Relaxed surfaces of Ba2Cu3 (R-3m)

Miller indices refer to the conventional cell with roughly a = 4.4 Å, c = 51.3 Å. A slab's termination, or an adsorbate's site, needn't be the most stable one. Unless it was free, the lattice is the bulk crystal's, which may come from another functional.

A (0001) slab (4 Ba and 6 Cu atoms), relaxed in r2SCAN+rVV10:
10
Lattice="4.3655 0 0 -2.1828 3.7806 0 0 0 28.7724" pbc="T T F"
Ba 0 0 7.917
Cu 2.183 1.26 9.923
Cu 0 2.52 9.92
Ba 0 0 12.201
Cu 2.183 1.26 14.387
Cu 0 2.52 14.385
Ba 0 0 16.572
Cu 0 2.52 18.849
Cu 2.183 1.26 18.852
Ba 0 0 20.855
